Relaxed crystal structures

Sr2CuIrO6 (I4/m), relaxed in r2SCAN:
{"group": "I4/m", "cell": {"a": 5.354, "c": 8.564}, "sites": [["Sr", "4d", 0, 0.5, 0.25], ["Cu", "2a", 0, 0, 0], ["Ir", "2b", 0, 0, 0.5], ["O", "4e", 0, 0, 0.2736], ["O", "8h", 0.1959, 0.3062, 0]]}

Ca3IrO6 (R-3), relaxed in r2SCAN:
{"group": "R-3", "cell": {"a": 9.359, "c": 10.909}, "sites": [["Ca", "18f", 0.042, 0.2697, 0.204], ["Ir", "3a", 0, 0, 0], ["Ir", "3b", 0, 0, 0.5], ["O", "18f", 0.027, 0.1787, 0.8955], ["O", "18f", 0.0271, 0.1862, 0.4034]]}

Nd5Ir2O12 (C2/m), relaxed in r2SCAN:
{"group": "C2/m", "cell": {"a": 12.704, "b": 6.127, "c": 7.489, "beta": 107.06}, "sites": [["Nd", "2a", 0, 0, 0], ["Nd", "4i", 0.3039, 0, 0.1411], ["Nd", "4i", 0.3055, 0, 0.6656], ["Ir", "4h", 0, 0.2469, 0.5], ["O", "4i", -0.0003, 0, 0.3296], ["O", "4i", 0.4994, 0, 0.6737], ["O", "8j", 0.1531, 0.2488, 0.0762], ["O", "8j", 0.161, 0.2633, 0.5804]]}

Sc6Ir2O (P21/c), relaxed in r2SCAN:
{"group": "P2_1/c", "cell": {"a": 6.104, "b": 6.5, "c": 10.36, "beta": 125.56}, "sites": [["Sc", "4e", 0.1595, 0.033, 0.2504], ["Sc", "4e", 0.2343, 0.6925, 0.0508], ["Sc", "4e", 0.3564, 0.1809, 0.05], ["Ir", "4e", 0.2696, 0.0795, 0.7521], ["O", "2a", 0, 0, 0]]}

Sr2ZnIrO6 (I4/m), relaxed in r2SCAN:
{"group": "I4/m", "cell": {"a": 5.548, "c": 8.035}, "sites": [["Sr", "4d", 0, 0.5, 0.25], ["Zn", "2a", 0, 0, 0], ["Ir", "2b", 0, 0, 0.5], ["O", "4e", 0, 0, 0.2597], ["O", "8h", 0.2151, 0.3013, 0]]}

Sr2MgIrO6 (I4/m), relaxed in r2SCAN:
{"group": "I4/m", "cell": {"a": 5.552, "c": 7.925}, "sites": [["Sr", "4d", 0, 0.5, 0.25], ["Mg", "2a", 0, 0, 0], ["Ir", "2b", 0, 0, 0.5], ["O", "4e", 0, 0, 0.2572], ["O", "8h", 0.2249, 0.2899, 0]]}
